Relaxed structures: P63/mmc WS2(0001) on Pnma MoO3(100)

5 cells of WS2(0001) on 3 of MoO3(100), with [1-100] along [011]; the film is strained by +3.1% and −3.7% in the plane and +0.9% along its normal. The learned potential PET-MAD placed the film on the substrate, for up to three pairs of terminations. DFT then relaxed up to 6 Å on each side of the interface, with the rest of the substrate held and the rest of the film rigid, and the same atoms of each slab alone.

The interface (18 Mo, 54 O, 40 S and 20 W atoms), relaxed in r2SCAN+rVV10:
132
Lattice="3.6869 3.9015 0 -7.3737 3.9015 0 0 0 57.6" pbc="T T F"
O -6.455 4.014 6.644
O -2.768 4.014 6.644
O 0.919 4.014 6.644
Mo -6.454 4.184 8.301
Mo -2.767 4.184 8.301
Mo 0.919 4.184 8.301
O -2.769 2.015 8.517
O 0.918 2.015 8.517
O -2.769 5.917 8.517
O -4.612 3.886 8.842
O -0.925 3.886 8.842
O 2.762 3.886 8.842
O -6.456 3.903 10.679
O -2.769 3.903 10.679
O 0.917 3.903 10.679
O -0.927 1.88 10.979
O -4.614 5.781 10.979
O -0.927 5.781 10.979
Mo -4.61 3.609 11.206
Mo -0.923 3.609 11.206
Mo 2.764 3.609 11.206
O -4.609 3.767 12.871
O -0.922 3.767 12.871
O 2.765 3.767 12.871
O -2.765 1.817 13.466
O 0.922 1.817 13.466
O -2.765 5.718 13.466
Mo -2.765 1.651 15.132
Mo 0.922 1.651 15.132
Mo -2.765 5.553 15.132
O -6.452 3.819 15.355
O -2.765 3.819 15.355
O 0.922 3.819 15.355
O -0.922 1.95 15.663
O -4.609 5.852 15.663
O -0.922 5.852 15.663
O -2.765 1.951 17.483
O 0.922 1.951 17.483
O -2.765 5.853 17.483
O -4.609 3.984 17.791
O -0.922 3.984 17.791
O 2.765 3.984 17.791
Mo -0.922 2.25 18.014
Mo -4.609 6.152 18.014
Mo -0.922 6.152 18.014
O -0.922 2.085 19.68
O -4.609 5.986 19.68
O -0.922 5.986 19.68
O -6.452 4.035 20.274
O -2.765 4.035 20.274
O 0.922 4.035 20.274
Mo -6.454 4.199 21.936
Mo -2.767 4.2 21.936
Mo 0.919 4.199 21.936
O -2.769 2.027 22.162
O 0.918 2.027 22.162
O -2.767 5.929 22.161
O -4.611 3.908 22.467
O -0.924 3.905 22.467
O 2.762 3.898 22.47
O -6.453 3.888 24.274
O -2.773 3.89 24.288
O 0.919 3.889 24.298
O -0.923 1.871 24.587
O -4.612 5.771 24.632
O -0.925 5.764 24.602
Mo -4.615 3.603 24.818
Mo -0.928 3.608 24.819
Mo 2.765 3.615 24.819
O -4.634 3.749 26.482
O -0.949 3.748 26.484
O 2.794 3.817 26.477
S -1.113 2.008 29.233
S 1.831 2.783 29.236
S -6.277 3.569 29.234
S -3.318 4.354 29.234
S -0.372 5.139 29.234
W 0.609 1.468 30.801
W -4.55 3.034 30.797
W -1.598 3.813 30.797
W 1.348 4.591 30.798
W -3.814 6.152 30.799
S -1.114 2.01 32.361
S 1.835 2.789 32.361
S -6.274 3.569 32.362
S -3.322 4.352 32.36
S -0.375 5.134 32.36
S -2.891 2.634 35.518
S 0.059 3.414 35.518
S 3.008 4.194 35.518
S -5.103 4.975 35.518
S -2.153 5.755 35.518
W 0.547 1.609 37.084
W -4.614 3.17 37.084
W -1.665 3.95 37.084
W 1.285 4.731 37.084
W -3.877 6.291 37.084
S -2.891 2.635 38.651
S 0.059 3.415 38.651
S 3.008 4.195 38.651
S -5.103 4.976 38.651
S -2.153 5.756 38.651
S 0.548 1.61 41.788
S -4.614 3.171 41.788
S -1.664 3.951 41.788
S 1.285 4.732 41.788
S -3.876 6.292 41.788
W -2.89 2.635 43.352
W 0.059 3.415 43.352
W 3.009 4.195 43.352
W -5.102 4.975 43.352
W -2.153 5.756 43.352
S 0.547 1.61 44.917
S -4.615 3.17 44.917
S -1.665 3.95 44.917
S 1.284 4.731 44.917
S -3.877 6.291 44.917
S -2.897 2.616 47.98
S 0.053 3.396 47.98
S 3.002 4.176 47.98
S -5.109 4.957 47.98
S -2.16 5.737 47.98
W 0.541 1.594 49.546
W -4.62 3.155 49.546
W -1.671 3.935 49.546
W 1.279 4.715 49.546
W -3.883 6.276 49.546
S -2.899 2.621 51.113
S 0.051 3.401 51.113
S 3 4.182 51.113
S -5.111 4.962 51.113
S -2.161 5.742 51.113

The strained slab of P63/mmc WS2(0001) alone (40 S and 20 W atoms), relaxed in r2SCAN+rVV10:
60
Lattice="3.6869 3.9015 0 -7.3737 3.9015 0 0 0 35.84" pbc="T T F"
S -1.165 2.018 6.945
S 1.786 2.798 6.945
S -6.327 3.578 6.945
S -3.376 4.359 6.945
S -0.427 5.139 6.945
W 0.559 1.479 8.51
W -4.603 3.04 8.51
W -1.653 3.82 8.511
W 1.296 4.6 8.511
W -3.866 6.161 8.511
S -1.165 2.018 10.074
S 1.784 2.798 10.074
S -6.326 3.579 10.074
S -3.377 4.359 10.074
S -0.427 5.14 10.074
S -2.894 2.61 13.195
S 0.055 3.391 13.195
S 3.005 4.171 13.195
S -5.107 4.951 13.195
S -2.157 5.732 13.195
W 0.543 1.586 14.761
W -4.618 3.147 14.761
W -1.669 3.927 14.761
W 1.281 4.707 14.761
W -3.881 6.268 14.761
S -2.895 2.611 16.328
S 0.055 3.392 16.328
S 3.004 4.172 16.328
S -5.107 4.952 16.328
S -2.157 5.732 16.328
S 0.544 1.587 19.464
S -4.618 3.148 19.464
S -1.668 3.928 19.464
S 1.281 4.708 19.464
S -3.88 6.269 19.464
W -2.894 2.611 21.029
W 0.055 3.392 21.029
W 3.005 4.172 21.029
W -5.106 4.952 21.029
W -2.157 5.732 21.029
S 0.543 1.586 22.593
S -4.619 3.147 22.593
S -1.669 3.927 22.593
S 1.28 4.707 22.593
S -3.881 6.268 22.593
S -2.901 2.592 25.657
S 0.049 3.373 25.657
S 2.998 4.153 25.657
S -5.113 4.933 25.657
S -2.164 5.713 25.657
W 0.537 1.571 27.222
W -4.624 3.131 27.222
W -1.675 3.912 27.222
W 1.275 4.692 27.222
W -3.887 6.253 27.222
S -2.903 2.598 28.79
S 0.047 3.378 28.79
S 2.996 4.158 28.79
S -5.115 4.939 28.79
S -2.165 5.719 28.79
